Relaxed structures from a DFT study of these cases:
- an O vacancy with added 2 Cl near the interface of amorphous Al2O3 on amorphous InGaZnO4
- an O vacancy near the interface of amorphous Al2O3 on amorphous InGaZnO4

They can include metastable forms and reference structures, such as a clean host or a free molecule. Learned potentials proposed many of the starting structures, and made any amorphous part.

A periodic cell (Al52Cl2Ga20In20O157Zn20), relaxed in HSE06:
271
Lattice="11 0 0 0 11 0 0 0 25.6374" pbc="T T T"
O 7.577 9.47 0.226
O 0.273 9.916 0.223
Ga 8.304 3.756 0.299
In 2.582 3.962 0.47
O 5.708 7.194 0.643
Zn 6.949 0.247 0.666
Zn 3.567 0.556 0.681
In 9.412 9.087 1.034
Ga 5.689 5.31 1.05
O 8.98 5.324 1.087
In 3.583 7.515 1.054
O 1.397 7.717 1.126
O 5.842 3.24 1.157
In 10.949 6.146 1.157
O 3.838 5.396 1.282
O 3.086 2.231 1.627
O 9.086 2.674 1.597
Zn 10.992 2.902 1.61
O 3.338 9.829 1.588
O 0.403 0.973 1.721
Zn 1.464 9.653 1.813
O 0.906 4.491 2.176
O 5.815 0.303 2.326
O 8.783 10.604 2.434
Ga 5.777 2.126 2.543
O 9.651 7.552 2.511
O 6.378 5.564 2.837
Zn 8.444 5.814 2.933
Ga 10.352 0.307 3.05
O 4.293 7.703 3.041
Ga 2.843 2.039 3.414
Zn 8.83 2.869 3.487
O 0.385 9.739 3.463
In 4.254 9.888 3.462
O 1.051 6.725 3.708
O 7.13 2.095 3.802
O 4.592 2.694 3.867
Zn 4.966 4.703 3.942
Ga 10.739 7.989 3.941
Ga 1.32 4.884 3.96
O 2.912 0.386 4.149
In 7.363 10.928 4.088
O 9.325 4.537 4.248
Zn 2.884 7.112 4.229
In 6.033 7.344 4.206
O 1.619 3.015 4.314
O 6.018 9.401 4.391
O 10.079 1.456 4.457
O 3.182 5.177 4.543
O 7.907 6.895 4.93
O 2.957 8.864 5.032
Zn 1.586 10.206 4.993
O 8.737 10.052 5.422
Ga 5.749 2.429 5.456
O 6.164 4.251 5.495
Zn 0.105 2.921 5.591
O 10.619 8.113 5.735
O 6.65 0.921 5.928
O 0.827 4.888 5.887
In 8.255 5.014 5.923
O 5.031 6.845 6.002
In 2.764 4.004 6.329
In 9.742 0.496 6.442
In 8.639 8.223 6.501
O 4.198 2.328 6.552
Zn 0.282 6.539 6.726
O 0.768 10.725 6.669
In 3.876 8.314 6.818
Zn 2.804 0.937 7
O 9.765 2.544 7.027
O 1.51 2.44 7.054
Zn 5.582 5.345 7.225
O 4.186 10.421 7.188
O 9.357 6.316 7.323
O 1.786 7.747 7.468
In 6.392 10.836 7.629
O 7.472 4.355 7.729
O 7.026 8.831 7.683
Ga 0.799 9.294 7.848
O 3.952 4.48 7.941
O 8.452 0.401 8.144
In 8.11 2.528 8.5
Ga 4.436 2.722 8.515
O 10.123 9.098 8.622
O 6.098 1.861 8.657
In 0.231 2.9 8.662
O 4.231 8.348 8.909
Zn 8.508 5.509 8.961
O 5.886 6.056 9.045
O 3.351 1.171 9.08
Ga 3.898 10.249 9.055
O 2.004 9.797 9.241
Zn 2.338 7.679 9.467
In 6.306 8.037 9.469
O 10.981 1.091 9.637
O 9.485 3.796 9.603
O 1.682 3.768 9.805
O 5.673 10.343 9.78
O 0.518 6.888 9.877
In 9.399 10.864 9.974
O 8.252 7.118 10.106
Ga 9.985 7.87 10.096
Zn 1.698 0.481 10.159
O 4.528 3.466 10.314
Ga 4.727 5.335 10.286
Zn 6.214 1.226 10.54
O 8.157 1.483 10.596
O 3.226 6.477 10.691
Ga 2.88 3.008 11.083
In 1.152 5.326 11.127
O 9.832 9.319 11.312
In 9.304 2.904 11.641
O 2.213 1.43 11.735
O 5.585 6.198 11.718
O 3.127 9.263 11.801
Ga 4.219 7.525 12.005
Zn 4.684 10.376 12.018
Zn 7.538 6.299 12.06
O 5.317 1.109 12.207
O 0.041 3.826 12.22
O 2.675 4.39 12.222
O 5.66 8.736 12.229
O 8.04 4.399 12.403
Cl 10.136 6.415 12.358
O 10.16 1.262 12.866
Ga 1.002 1.317 13.133
Ga 9.768 8.751 13.109
O 8.066 7.889 13.267
Ga 2.249 9.137 13.415
Cl 5.37 3.796 13.615
O 3.328 7.277 13.6
O 0.629 8.261 13.645
Zn 3.373 5.232 13.702
Ga 6.072 1.5 13.811
Ga 6.554 8.714 13.863
Al 0.201 4.03 13.958
O 1.54 10.8 13.995
O 7.755 2.225 14.085
Al 7.978 4.033 14.109
O 6.419 10.509 14.306
O 1.097 2.61 14.405
O 1.275 5.365 14.363
O 9.521 9.891 14.545
O 9.631 3.988 14.837
In 9.351 0.995 14.855
Al 0.746 6.974 14.858
O 7.421 5.494 15.042
O 3.144 9.276 15.12
O 5.713 7.684 15.295
O 4.056 5.767 15.506
Al 3.686 7.588 15.479
O 5.364 1.483 15.566
O 10.172 7.191 15.601
Al 1.955 10.449 15.746
O 3.013 3.468 15.947
Al 5.787 5.719 15.854
Al 6.28 0.026 15.997
Al 9.815 8.96 16.028
Al 8.596 6.473 16.077
O 1.998 6.988 16.074
Al 1.383 2.535 16.202
Al 2.314 5.117 16.186
O 7.98 0.255 16.409
O 2.247 1.021 16.387
O 10.523 1.898 16.412
O 8.185 8.237 16.392
O 0.433 9.674 16.432
Al 4.54 2.803 16.489
O 0.656 4.24 16.605
Al 9.867 3.59 16.742
O 5.747 4.113 16.752
O 5.535 9.766 16.908
Al 6.502 8.221 16.991
O 8.918 5.138 17.216
O 8.087 2.817 17.25
O 6.674 6.388 17.365
O 4.041 7.711 17.394
Al 7.279 4.324 17.621
O 2.701 10.153 17.721
Al 7.98 1.201 17.892
Al 4.185 9.348 17.941
O 4.266 1.971 18.011
O 2.57 5.238 17.954
Al 2.62 1.052 18.23
O 1.512 2.52 18.206
Al 0.94 9.579 18.153
Al 2.724 6.919 18.335
O 10.245 3.47 18.615
Al 1.112 4.329 18.55
O 6.498 0.567 18.654
O 1.365 7.969 18.67
O 10.177 9.089 18.651
O 6.747 8.484 18.767
O 0.86 0.186 18.939
O 9.36 0.853 18.897
Al 10.909 1.816 18.859
O 0.08 5.752 18.916
Al 7.203 6.771 19.181
O 7.437 4.738 19.339
Al 9.444 5.035 19.268
Al 10.676 7.43 19.336
O 8.925 6.817 19.39
Al 5.117 1.511 19.516
O 4.566 9.367 19.692
Al 9.5 10.303 19.729
Al 6.394 9.962 19.838
O 3.36 0.848 19.942
O 3.47 6.785 19.967
O 1.843 4.269 20.34
O 5.952 6.387 20.383
O 5.99 2.804 20.483
O 7.999 10.181 20.548
O 0.455 1.889 20.599
Al 0.976 0.17 20.818
Al 6.143 4.622 20.8
Al 4.854 7.763 20.768
O 5.606 0.358 20.911
O 2.063 9.742 20.906
O 9.761 4.704 20.994
Al 2.943 5.484 21.02
Al 3.754 10.434 21.01
O 0.081 7.458 21.062
O 10.437 10.364 21.17
Al 1.336 3.046 21.497
O 6.216 8.782 21.491
O 4.365 4.573 21.627
Al 6.608 1.667 21.833
Al 0.072 5.764 21.841
Al 1.658 8.152 21.793
O 3.637 8.286 22.027
O 1.853 6.292 22.156
Al 7.601 9.62 22.172
O 8.263 2.345 22.264
O 7.179 4.853 22.316
Al 8.855 4.193 22.418
O 2.702 2.451 22.515
O 1.017 0.409 22.626
O 0.486 4.014 22.661
O 3.884 10.947 22.791
Al 4.15 3.374 22.91
Al 10.609 10.216 22.94
O 7.016 0.114 23.044
O 9.056 9.072 23.038
O 5.613 2.4 23.136
O 9.805 5.917 23.138
Al 2.486 0.863 23.341
O 0.754 8.815 23.302
O 5.036 6.46 23.61
Al 4.16 7.929 23.643
Al 6.581 5.769 23.711
Al 9.295 7.45 23.776
Al 5.37 10.845 23.752
Al 8.694 1.712 23.875
O 9.984 0.532 24.215
O 9.317 3.536 24.205
O 7.591 7.161 24.196
Al 0.095 3.96 24.334
O 5.375 9.14 24.259
O 4.068 3.492 24.675
O 2.843 8.06 24.773
O 2.159 0.559 24.999
Al 5.718 2.655 25.015
Al 1.051 8.384 25.023
O 6.701 4.619 25.096
O 5.209 0.824 25.234
O 7.504 1.968 25.184
O 1.003 5.153 25.228
O 10.268 7.66 25.249
Al 6.567 8.22 25.191
O 0.584 2.591 25.33
Al 0.444 0.758 25.491
